Computed properties of SrCaAgN (Cmcm)

This crystal was built from SrCaAuN (Cmcm; itself a constructed crystal) by replacing Au by Ag.

Method
We optimised the atoms and lattice with plane-wave r2SCAN, keeping the symmetry. For comparison we relaxed it with PBEsol and the machine-learned potential SevenNet-l3i5.

Computing times, on virtual CPUs of a shared AMD EPYC server
Method | k-points | One run
r2SCAN | 10×8×10 | 2.5 min on 1 CPU
PBEsol | 10×8×10 | 89 s on 1 CPU
SevenNet-l3i5 | n/a | under 1 s on 1 CPU
One run is the wall time to compute the 8-atom cell from scratch, at fixed geometry with those k-points, plus any analysis of its bands, orbitals and charges, which differs between methods.

Structure
Orthorhombic, Cmcm (No. 63), with a = 3.720 Å, b = 19.491 Å, c = 4.929 Å
N 4c (0, 0.3017, 1/4)
Ca 4c (0, 0.7210, 1/4)
Sr 4c (0, 0.1081, 3/4)
Ag 4c (0, 0.5361, 1/4)

Ca has 4 N at 2.44 to 2.50 Å.

Properties
Property | r2SCAN | PBEsol | SevenNet-l3i5
Formation energy (eV/atom) | −0.650 | −0.594 | −0.586
Volume per atom (Å³) | 22.34 | 21.61 | 23.20
Bulk modulus (GPa) | n/a | n/a | 40

It has no band gap in r2SCAN.

Stability
At 0 K, SevenNet-l3i5 finds no imaginary vibration in a supercell of 64 atoms.